Relaxed structures from a DFT study of these cases:
- Sn on Ga's site with added H near the interface of amorphous HfO2 on amorphous InGaZnO4
- Sn on Ga's site near the interface of amorphous HfO2 on amorphous InGaZnO4

They can include metastable forms and reference structures, such as a clean host or a free molecule. Learned potentials proposed many of the starting structures, and made any amorphous part.

A periodic cell (Ga19Hf40In20O160SnZn20, charge +1), relaxed in HSE06:
260
Lattice="11 0 0 0 11 0 0 0 26.3517" pbc="T T T"
O 7.902 1.057 0.041
O 6.066 8.422 0.075
In 1.714 9.341 0.225
O 4.366 5.738 0.419
O 5.188 0.102 0.481
Ga 0.871 4.342 0.713
O 3.429 8.301 0.655
In 9.555 2.139 0.888
O 10.402 5.622 0.874
Zn 5.224 2.037 0.993
O 0.193 7.99 1.115
O 7.669 9.784 1.5
Zn 6.982 7.494 1.551
O 7.194 5.426 1.655
In 4.843 9.574 1.804
In 1.893 1.046 1.914
In 9.706 9.541 1.858
O 0.747 10.306 1.854
Zn 7.263 0.59 2.05
O 0.78 2.852 1.99
O 1.848 5.381 1.972
O 3.653 2.16 2.21
Ga 9.006 5.514 2.205
In 3.625 6.627 2.165
O 8.777 7.448 2.307
O 6.603 2.42 2.37
Ga 0.645 6.775 2.449
O 9.244 3.675 2.617
O 9.24 0.898 2.663
O 5.356 7.75 2.742
Zn 6.182 4.227 2.848
O 3.213 10.449 2.82
Zn 2.951 3.798 2.88
O 1.981 7.829 3.113
O 5.867 10.837 3.408
O 4.515 4.919 3.454
O 10.467 5.932 3.624
Ga 1.646 9.62 3.56
Zn 4.254 0.935 3.698
Zn 8.146 2.459 3.806
In 0.107 3.856 3.78
O 10.282 9.296 3.921
O 1.22 0.601 4.093
O 7.669 5.962 4.512
In 9.103 7.594 4.501
In 10.187 0.372 4.578
O 2.001 4.019 4.574
In 5.804 7.138 4.683
Ga 6.834 10.354 4.865
O 3.706 6.867 4.962
O 7.26 8.617 4.997
O 6.807 3.239 5.055
O 8.176 0.634 5.248
O 10.228 2.629 5.18
O 3.759 1.672 5.403
O 2.063 9.437 5.428
In 3.637 4.857 5.518
Ga 7.269 4.798 5.88
In 2.019 0.618 6.068
Zn 5.442 2.159 6.056
Ga 3.014 8.039 6.142
O 5.647 5.604 6.285
O 5.995 0.065 6.374
O 9.903 7.499 6.452
O 10.953 10.736 6.484
Zn 0.379 8.785 6.711
O 4.727 8.5 6.795
Ga 10.648 3.034 6.923
Ga 7.738 0.983 7.074
O 0.073 4.749 7.4
O 8.335 4.887 7.389
O 1.81 7.429 7.373
O 3.296 4.489 7.529
Ga 4.861 10.171 7.505
O 1.004 1.903 7.603
Ga 9.769 6.077 7.56
O 6.472 2.247 7.711
Zn 5.557 6.958 7.692
O 3.125 10.746 7.715
O 9.2 2.16 7.75
Zn 1.744 5.595 8.036
O 8.427 10.607 8.098
In 10.385 0.377 8.407
O 7.177 7.261 8.685
O 0.579 9.527 8.824
In 7.831 3.46 8.919
O 5.697 10.447 9.128
Zn 2.038 2.237 9.158
Ga 4.201 4.535 9.205
O 4.499 6.427 9.22
In 7.634 9.141 9.233
Ga 2.327 10.008 9.224
O 10.241 6.648 9.31
Zn 5.519 1.498 9.436
O 3.927 2.698 9.56
O 6.103 4.461 9.963
O 2.374 5.368 10.05
Ga 10.913 8.29 10.039
O 3.579 8.885 9.989
O 2.231 0.436 10.331
O 7.21 1.961 10.277
O 10.141 0.882 10.374
In 6.32 6.546 10.536
Ga 3.127 7.079 10.5
O 9.031 3.95 10.606
O 9.301 8.992 10.581
Ga 9.62 5.681 10.775
O 1.372 2.749 10.939
O 6.547 8.727 11.04
O 1.394 7.873 11.052
Sn 4.945 9.888 11.087
In 8.395 0.712 11.375
O 5.069 0.82 11.397
Zn 0.675 0.593 11.562
In 3.353 1.938 11.612
Ga 1.68 4.428 11.598
O 8.169 6.428 11.596
Zn 6.775 3.355 11.697
O 4.517 6.755 11.796
O 0.007 5.231 11.893
O 3.441 3.988 12.178
In 9.878 3.259 12.496
In 8.618 8.452 12.524
O 0.275 9.924 12.553
O 7.94 2.19 12.888
Ga 4.443 5.301 12.886
Ga 1.052 8.301 12.948
O 4.35 9.463 12.916
O 7.933 10.496 12.929
O 6.153 4.556 13.11
O 10.761 1.542 13.161
O 2.607 1.028 13.319
O 2.032 6.71 13.446
O 10.396 7.479 13.358
O 1.111 3.892 13.597
Zn 7.749 5.793 13.705
O 7.303 7.648 13.838
Zn 5.66 8.438 13.826
O 9.395 4.627 13.981
Zn 10.313 10.71 13.966
Hf 0.249 5.731 14.139
Zn 3.223 10.364 14.202
Hf 1.391 2.116 14.493
Hf 7.358 0.969 14.588
O 4.293 5.593 14.713
O 1.868 8.878 14.723
O 5.596 2.264 15.065
Hf 3.023 7.196 15.289
O 8.908 10.881 15.298
Hf 5.648 4.244 15.398
O 0.599 0.305 15.511
O 4.739 8.281 15.506
O 7.348 5.143 15.626
O 8.371 2.342 15.705
O 6.034 10.827 15.708
O 1.665 5.713 15.808
O 2.827 2.634 15.861
O 0.021 2.775 15.926
O 10.214 5.983 15.916
O 3.227 10.807 16.091
Hf 9.181 4.256 16.178
Hf 9.908 1.145 16.537
Hf 4.502 1.252 16.541
Hf 1.287 9.732 16.721
O 7.541 7.82 16.922
Hf 6.004 9.113 17.001
O 2.403 7.871 17.15
O 10.801 8.238 17.113
O 5.386 4.327 17.334
Hf 0.603 6.397 17.438
Hf 1.744 3.317 17.52
O 10.884 4.316 17.669
O 10.328 10.572 17.764
O 8.311 4.6 17.95
O 5.862 1.513 18.024
O 5.17 7.506 18.046
Hf 9.013 8.673 18.121
Hf 6.773 6.104 18.155
O 9.294 1.924 18.3
O 3.46 2.274 18.273
O 7.547 10.083 18.279
O 2.123 10.245 18.4
O 2.104 5.128 18.548
O 4.913 10.052 18.52
O 0.994 1.931 18.68
Hf 3.529 8.515 19.031
Hf 5.222 3.238 19.16
Hf 9.811 3.711 19.291
O 10.591 6.162 19.317
O 8.143 7.158 19.254
Hf 9.844 0.383 19.646
Hf 6.289 0.265 19.694
Hf 2.583 0.821 19.703
O 5.839 5.284 19.713
O 1.674 7.757 19.7
O 10.006 9.098 19.9
O 6.833 2.51 20.184
O 4.568 1.282 20.375
Hf 1.374 5.76 20.363
O 8.645 4.723 20.532
O 3.002 9.921 20.624
O 8.146 0.054 20.683
O 0.601 0.178 20.663
O 0.399 4.037 20.711
O 4.257 7.613 20.687
O 9.754 2.14 20.753
O 4.17 3.836 20.794
Hf 9.261 6.613 20.938
Hf 0.817 9.109 21.038
O 2.291 2.021 21.371
O 6.007 9.955 21.436
Hf 4.665 5.731 21.586
O 0.156 7.04 21.739
Hf 7.49 3.577 21.754
Hf 0.409 2.253 21.882
O 7.954 7.828 21.855
O 2.535 5.921 21.976
Hf 4.129 2.34 22.323
O 6.505 5.248 22.285
Hf 4.202 9.232 22.259
Hf 7.923 9.782 22.321
O 10.097 9.583 22.531
O 2.095 8.68 22.6
O 4.04 0.236 22.843
O 6.159 2.433 22.894
O 8.94 5.624 22.854
O 5.101 7.411 23.101
O 8.711 2.909 23.224
O 4.153 4.294 23.206
Hf 1.538 6.959 23.439
O 0.621 0.831 23.456
O 0.407 3.405 23.532
Hf 7.247 6.756 23.564
O 8.517 0.144 23.946
O 7.279 8.801 24.065
O 3.261 2.125 24.298
Hf 9.696 4.415 24.335
Hf 10.395 10.431 24.346
O 3.967 9.281 24.501
O 6.123 0.324 24.585
Hf 7.334 1.987 24.559
O 0.091 6.029 24.577
O 2.956 6.345 24.686
Hf 4.128 0.25 24.868
O 5.894 5.863 24.883
O 0.618 8.643 24.878
Hf 1.206 2.066 25.009
Hf 3.992 4.364 25.168
O 8.495 6.38 25.245
Hf 4.575 7.432 25.307
O 8.236 3.609 25.573
O 5.554 3.099 25.748
Hf 10.163 7.289 25.841
Hf 7.287 10.027 25.761
O 10.796 0.801 25.909
O 10.733 3.337 25.936
O 9.307 9.261 25.858
O 2.252 3.701 26
O 2.382 0.394 26.121
Zn 6.842 4.809 26.213

A periodic cell (Ga19Hf40In20O160SnZn20, net moment 1 μB), relaxed in HSE06:
260
Lattice="11 0 0 0 11 0 0 0 26.3517" pbc="T T T"
O 7.911 1.061 0.031
O 6.07 8.414 0.068
In 1.717 9.334 0.226
O 4.359 5.737 0.413
O 5.188 0.096 0.471
Ga 0.859 4.338 0.709
O 3.434 8.296 0.65
In 9.566 2.129 0.903
O 10.384 5.61 0.856
Zn 5.229 2.036 1.001
O 0.199 7.979 1.108
O 7.662 9.788 1.491
Zn 6.98 7.488 1.557
O 7.188 5.419 1.667
In 4.843 9.574 1.805
O 0.746 10.299 1.84
In 1.887 1.042 1.919
In 9.703 9.548 1.858
O 0.76 2.841 1.975
O 1.841 5.377 1.96
Zn 7.269 0.591 2.054
O 3.649 2.155 2.199
Ga 9.002 5.511 2.204
In 3.633 6.615 2.178
O 8.782 7.453 2.288
O 6.619 2.416 2.358
Ga 0.651 6.775 2.45
O 9.257 0.865 2.647
O 9.241 3.666 2.617
O 5.359 7.754 2.743
O 3.208 10.444 2.812
Zn 2.956 3.792 2.882
Zn 6.207 4.215 2.912
O 1.987 7.828 3.104
O 4.508 4.917 3.438
O 5.86 10.839 3.398
O 10.463 5.931 3.611
Ga 1.637 9.617 3.562
Zn 4.245 0.929 3.7
Zn 8.156 2.452 3.828
In 0.106 3.853 3.78
O 10.303 9.291 3.913
O 1.22 0.601 4.082
O 7.668 5.983 4.502
In 9.111 7.599 4.499
In 10.19 0.368 4.583
O 1.998 4.026 4.564
In 5.804 7.173 4.701
Ga 6.832 10.375 4.86
O 6.779 3.284 5.011
O 3.702 6.867 4.951
O 7.277 8.642 4.979
O 8.168 0.672 5.223
O 10.219 2.628 5.175
O 3.75 1.681 5.391
O 2.065 9.438 5.423
In 3.646 4.854 5.517
Ga 7.269 4.82 5.876
In 2.017 0.623 6.069
Zn 5.427 2.187 6.054
Ga 3.016 8.039 6.137
O 5.651 5.628 6.285
O 5.993 0.082 6.365
O 9.911 7.507 6.447
O 10.956 10.741 6.483
Zn 0.383 8.792 6.725
O 4.74 8.505 6.77
Ga 10.646 3.042 6.921
Ga 7.739 0.999 7.069
O 0.08 4.759 7.384
O 8.338 4.897 7.378
O 1.819 7.436 7.377
O 3.301 4.493 7.531
Ga 4.866 10.176 7.496
O 1.002 1.91 7.604
Ga 9.774 6.085 7.558
O 6.472 2.27 7.693
Zn 5.564 6.973 7.703
O 3.127 10.746 7.71
O 9.198 2.171 7.75
Zn 1.748 5.598 8.033
O 8.434 10.609 8.067
In 10.382 0.388 8.414
O 7.186 7.27 8.693
O 0.58 9.532 8.828
In 7.827 3.48 8.918
O 5.696 10.456 9.125
Zn 2.035 2.239 9.162
Ga 4.202 4.539 9.209
O 4.501 6.436 9.225
In 7.646 9.156 9.242
Ga 2.332 10.012 9.222
O 10.257 6.644 9.31
Zn 5.513 1.5 9.419
O 3.925 2.696 9.562
O 6.095 4.467 9.981
Ga 10.923 8.288 10.042
O 3.582 8.886 9.991
O 2.381 5.366 10.056
O 2.236 0.433 10.339
O 7.197 1.976 10.266
O 10.123 0.889 10.389
In 6.328 6.553 10.54
Ga 3.132 7.081 10.504
O 9.052 3.949 10.595
O 9.312 8.984 10.597
Ga 9.634 5.679 10.775
O 1.371 2.741 10.951
O 1.401 7.87 11.065
O 6.554 8.731 11.059
Sn 4.947 9.894 11.088
In 8.344 0.676 11.349
O 5.089 0.825 11.416
Zn 0.664 0.593 11.558
In 3.361 1.93 11.612
Ga 1.685 4.422 11.601
O 8.179 6.414 11.609
Zn 6.737 3.332 11.7
O 4.522 6.757 11.81
O 0.016 5.229 11.905
O 3.447 3.982 12.182
In 9.853 3.236 12.475
In 8.62 8.436 12.532
O 0.3 9.935 12.575
O 7.92 2.17 12.883
Ga 4.445 5.297 12.887
O 4.346 9.459 12.919
Ga 1.056 8.303 12.954
O 7.991 10.49 12.97
O 6.15 4.54 13.127
O 10.763 1.55 13.184
O 2.625 1.033 13.334
O 10.404 7.477 13.372
O 2.036 6.713 13.461
O 1.137 3.896 13.61
Zn 7.757 5.776 13.69
O 7.298 7.63 13.845
Zn 5.649 8.409 13.805
Zn 10.271 10.714 13.948
O 9.403 4.607 13.981
Hf 0.255 5.722 14.134
Zn 3.223 10.361 14.202
Hf 1.393 2.115 14.487
Hf 7.366 0.964 14.594
O 4.294 5.587 14.719
O 1.873 8.874 14.741
O 5.605 2.261 15.074
Hf 3.026 7.189 15.296
O 8.906 10.876 15.333
Hf 5.654 4.241 15.393
O 0.599 0.301 15.519
O 4.744 8.274 15.504
O 7.354 5.141 15.628
O 8.387 2.342 15.703
O 6.033 10.828 15.715
O 1.671 5.703 15.819
O 2.834 2.628 15.868
O 0.041 2.776 15.942
O 10.219 5.98 15.914
O 3.233 10.8 16.097
Hf 9.184 4.255 16.174
Hf 9.921 1.144 16.543
Hf 4.501 1.252 16.541
Hf 1.29 9.732 16.715
O 7.541 7.82 16.922
Hf 6.001 9.11 16.993
O 10.8 8.239 17.113
O 2.405 7.864 17.16
O 5.392 4.329 17.335
Hf 0.603 6.397 17.436
Hf 1.742 3.316 17.514
O 10.882 4.319 17.675
O 10.329 10.571 17.775
O 8.312 4.596 17.948
O 5.861 1.513 18.027
O 5.169 7.504 18.046
Hf 6.771 6.101 18.149
Hf 9.013 8.674 18.12
O 9.292 1.92 18.304
O 3.459 2.276 18.278
O 7.547 10.082 18.284
O 2.126 10.244 18.399
O 4.915 10.049 18.521
O 2.102 5.127 18.552
O 0.993 1.931 18.679
Hf 3.526 8.516 19.029
Hf 5.222 3.24 19.159
Hf 9.806 3.707 19.289
O 10.591 6.169 19.317
O 8.141 7.157 19.251
Hf 9.839 0.381 19.65
Hf 6.286 0.262 19.692
Hf 2.58 0.821 19.701
O 5.837 5.288 19.712
O 1.672 7.759 19.706
O 10 9.094 19.904
O 6.834 2.515 20.186
O 4.567 1.28 20.376
Hf 1.37 5.76 20.362
O 8.641 4.723 20.526
O 3.002 9.922 20.625
O 8.142 0.056 20.687
O 0.6 0.176 20.661
O 0.393 4.04 20.711
O 4.254 7.613 20.686
O 9.752 2.14 20.755
O 4.169 3.836 20.793
Hf 9.258 6.612 20.935
Hf 0.814 9.109 21.04
O 2.289 2.022 21.37
O 6.005 9.952 21.435
Hf 4.661 5.731 21.585
O 0.151 7.04 21.741
Hf 7.493 3.579 21.757
Hf 0.407 2.256 21.883
O 7.954 7.826 21.855
O 2.531 5.922 21.974
Hf 4.129 2.34 22.322
O 6.5 5.247 22.283
Hf 4.2 9.231 22.26
Hf 7.922 9.78 22.322
O 10.098 9.58 22.528
O 2.092 8.68 22.6
O 4.039 0.235 22.841
O 8.932 5.614 22.846
O 6.158 2.437 22.891
O 5.099 7.408 23.098
O 8.716 2.902 23.222
O 4.149 4.294 23.205
Hf 1.532 6.96 23.441
O 0.618 0.831 23.451
O 0.407 3.406 23.53
Hf 7.242 6.754 23.564
O 8.517 0.14 23.94
O 7.274 8.801 24.06
O 3.259 2.124 24.294
Hf 9.687 4.418 24.338
Hf 10.393 10.428 24.347
O 3.969 9.28 24.497
O 6.123 0.327 24.579
Hf 7.335 1.99 24.56
O 0.085 6.029 24.573
O 2.952 6.345 24.681
Hf 4.127 0.25 24.869
O 5.892 5.86 24.883
O 0.617 8.64 24.874
Hf 1.202 2.061 25.008
Hf 3.984 4.362 25.167
O 8.493 6.386 25.232
Hf 4.574 7.429 25.312
O 8.213 3.626 25.555
O 5.543 3.095 25.747
Hf 10.158 7.288 25.843
Hf 7.282 10.028 25.76
O 10.797 0.793 25.902
O 10.72 3.326 25.927
O 9.304 9.26 25.853
O 2.239 3.702 25.99
O 2.38 0.391 26.111
Zn 6.816 4.801 26.234

A periodic cell (Ga19HHf40In20O160SnZn20, charge +2), relaxed in r2SCAN:
261
Lattice="11 0 0 0 11 0 0 0 26.3517" pbc="T T T"
O 7.916 1.032 0.068
O 6.074 8.369 0.114
In 1.753 9.275 0.231
O 4.444 5.658 0.436
O 5.228 0.077 0.472
Ga 0.862 4.329 0.686
O 3.46 8.226 0.685
O 10.34 5.548 0.825
In 9.59 2.103 0.895
Zn 5.274 2.016 1.013
O 0.218 7.905 1.172
O 7.639 9.753 1.539
Zn 6.974 7.476 1.603
O 7.169 5.395 1.735
In 4.866 9.562 1.813
In 1.907 1.017 1.871
In 9.713 9.53 1.873
O 0.794 10.239 1.861
O 0.759 2.818 1.951
O 1.827 5.362 1.964
Zn 7.3 0.588 2.063
O 3.663 2.157 2.168
Ga 9.011 5.481 2.168
In 3.672 6.55 2.164
O 6.617 2.392 2.431
O 8.745 7.407 2.382
O 9.301 0.789 2.626
O 9.22 3.635 2.614
Ga 0.696 6.77 2.554
O 5.341 7.747 2.802
O 3.245 10.457 2.826
Zn 2.911 3.764 2.852
Zn 6.177 4.193 2.975
O 2.073 7.755 3.247
O 5.852 10.871 3.411
O 4.46 4.847 3.485
O 10.439 5.904 3.637
Ga 1.681 9.6 3.55
Zn 4.274 1 3.686
In 0.082 3.819 3.738
Zn 8.159 2.494 3.889
O 10.37 9.254 3.933
O 1.254 0.645 4.056
In 10.219 0.363 4.547
In 9.107 7.587 4.54
O 1.948 3.98 4.552
In 5.811 7.385 4.779
O 7.46 6.104 4.899
Ga 6.865 10.479 4.853
O 6.777 3.364 5.038
O 7.355 8.769 4.976
O 8.199 0.753 5.237
O 10.174 2.637 5.153
O 3.899 6.681 5.234
O 3.803 1.873 5.376
O 2.174 9.476 5.388
In 3.63 4.609 5.559
In 2.065 0.675 6.01
Zn 5.524 2.184 6.072
Ga 7.155 4.787 6.144
Ga 3.038 8.027 6.088
O 5.997 0.151 6.367
O 0.002 10.737 6.434
O 9.934 7.528 6.463
O 4.8 8.552 6.723
Zn 0.395 8.811 6.704
Ga 10.708 3.09 6.859
O 5.519 5.094 7.003
Ga 7.824 1.026 7.101
O 1.834 7.504 7.335
O 0.105 4.799 7.386
O 1.088 1.965 7.482
O 8.384 4.931 7.513
Ga 4.848 10.241 7.473
O 3.084 4.345 7.588
Ga 9.807 6.124 7.589
O 9.314 2.178 7.743
O 6.605 2.33 7.704
O 3.104 10.784 7.676
Zn 5.458 7.042 7.767
Zn 1.743 5.719 8.053
O 8.471 10.623 8.099
In 10.485 0.415 8.345
Zn 2.283 2.833 8.717
Ga 4.716 4.456 8.746
O 7.043 7.445 8.777
O 0.587 9.527 8.791
In 8.047 3.431 9.011
O 5.616 10.591 9.112
Ga 2.339 9.941 9.159
O 4.516 6.258 9.285
O 10.218 6.756 9.337
O 4.169 2.765 9.4
In 7.522 9.334 9.38
Zn 5.717 1.557 9.457
O 3.671 8.771 9.739
O 6.333 4.411 9.998
O 2.056 5.703 9.992
Ga 10.886 8.397 10.099
O 10.521 0.774 10.323
O 7.482 1.814 10.262
Ga 3.128 7.123 10.475
O 2.688 0.106 10.562
O 1.546 2.855 10.562
O 9.259 3.948 10.636
In 6.318 6.542 10.564
O 9.251 9.084 10.673
Ga 9.65 5.73 10.781
Sn 4.619 10.173 10.998
O 1.423 8.106 11.099
O 6.344 9.041 11.17
Ga 1.581 4.534 11.337
In 8.848 0.809 11.471
O 5.153 1.092 11.504
In 3.348 2.116 11.477
O 8.172 6.472 11.589
Zn 0.934 0.505 11.655
Zn 6.65 3.17 11.694
O 4.54 6.855 11.859
O 0.025 5.362 11.954
O 3.237 4.133 12.162
H 7.061 10.085 12.172
In 8.701 8.377 12.615
O 0.172 9.927 12.592
In 9.813 3.384 12.658
O 4.104 9.583 12.816
O 7.764 10.488 12.767
O 10.525 1.464 12.944
O 7.883 2.227 12.914
Ga 4.343 5.34 12.887
Ga 1.081 8.365 12.985
O 6.06 4.541 13.085
O 2.352 1.145 13.166
Zn 5.434 8.337 13.402
O 2.032 6.752 13.461
O 10.415 7.532 13.467
O 0.818 3.846 13.662
Zn 7.561 5.835 13.733
O 7.152 7.691 13.771
O 9.187 4.793 14.024
Zn 10.29 10.705 14.025
Hf 0.254 5.775 14.182
Zn 3.145 10.52 14.172
Hf 7.156 1.075 14.543
Hf 1.208 2.109 14.564
O 4.24 5.586 14.726
O 1.848 8.95 14.738
O 5.372 2.221 14.806
O 8.743 10.905 15.154
Hf 5.546 4.175 15.332
Hf 3.014 7.252 15.28
O 4.732 8.327 15.267
O 0.468 0.337 15.507
O 10.482 2.672 15.626
O 5.948 10.897 15.742
O 7.966 2.365 15.808
O 1.665 5.772 15.79
O 2.515 2.665 15.923
O 7.131 5.234 15.881
O 10.196 5.976 15.959
O 3.166 10.94 16.048
Hf 9.144 4.227 16.135
Hf 9.658 1.081 16.531
Hf 4.516 1.362 16.552
Hf 1.305 9.813 16.75
Hf 5.89 9.054 16.773
O 7.61 8.109 16.868
O 4.863 3.635 17.058
O 2.447 7.922 17.147
O 10.851 8.258 17.123
Hf 0.634 6.397 17.44
O 0.075 4.206 17.515
Hf 1.967 3.391 17.745
O 5.18 7.386 17.806
O 10.486 10.634 17.762
O 8.498 4.65 17.938
Hf 6.965 6.165 17.973
O 5.88 1.376 18.05
Hf 9.117 8.79 18.126
O 9.328 1.983 18.292
O 3.445 2.052 18.349
O 2.238 10.264 18.398
O 5.133 9.858 18.541
O 8.011 10.456 18.478
O 2.216 5.241 18.604
O 1.018 2.122 18.924
Hf 3.588 8.451 19.005
Hf 5.285 3.118 19.128
Hf 9.996 3.734 19.244
O 5.977 5.032 19.2
O 8.219 7.2 19.166
O 10.639 6.045 19.275
Hf 9.733 0.418 19.655
O 1.667 7.789 19.7
Hf 6.353 0.206 19.763
Hf 2.585 0.779 19.781
O 10.03 9.052 19.94
O 6.895 2.407 20.179
O 4.615 1.227 20.433
Hf 1.424 5.819 20.414
O 8.712 4.694 20.473
O 4.278 7.446 20.6
O 3.078 9.863 20.629
O 0.573 0.161 20.659
O 9.733 2.198 20.76
O 4.269 3.832 20.769
O 0.48 4.076 20.773
O 8.165 0.104 20.907
Hf 9.283 6.579 20.895
Hf 0.801 9.114 21.069
O 2.338 1.998 21.455
O 6.028 9.855 21.453
Hf 7.624 3.49 21.7
Hf 4.631 5.681 21.681
O 0.157 7.016 21.739
O 7.984 7.776 21.847
Hf 0.431 2.256 21.869
O 6.544 5.203 22.124
O 2.539 5.896 22.061
Hf 4.192 2.306 22.327
Hf 4.217 9.211 22.276
Hf 7.953 9.722 22.39
O 2.11 8.662 22.619
O 10.124 9.513 22.581
O 8.953 5.544 22.829
O 4.07 0.193 22.857
O 6.218 2.433 22.891
O 5.09 7.345 23.09
O 4.174 4.266 23.224
O 8.774 2.834 23.257
O 0.627 0.798 23.454
O 0.454 3.383 23.532
Hf 7.274 6.676 23.527
Hf 1.543 6.953 23.498
O 8.547 0.065 24.022
O 7.269 8.714 24.104
O 3.318 2.102 24.323
Hf 9.707 4.382 24.349
Hf 10.432 10.398 24.38
O 4.005 9.237 24.523
O 6.159 0.286 24.572
Hf 7.356 1.97 24.571
O 0.102 5.992 24.597
O 2.966 6.324 24.741
Hf 4.164 0.219 24.887
O 5.921 5.792 24.853
O 0.635 8.59 24.906
Hf 1.232 2.035 24.992
Hf 4.017 4.298 25.193
O 8.508 6.351 25.22
Hf 4.621 7.385 25.303
O 8.23 3.608 25.59
O 5.591 3.046 25.753
Hf 7.3 9.991 25.784
O 10.849 0.76 25.939
O 10.75 3.29 25.908
Hf 10.167 7.244 25.87
O 9.328 9.224 25.928
O 2.267 3.674 26.012
O 2.417 0.338 26.115
Zn 6.824 4.787 26.27
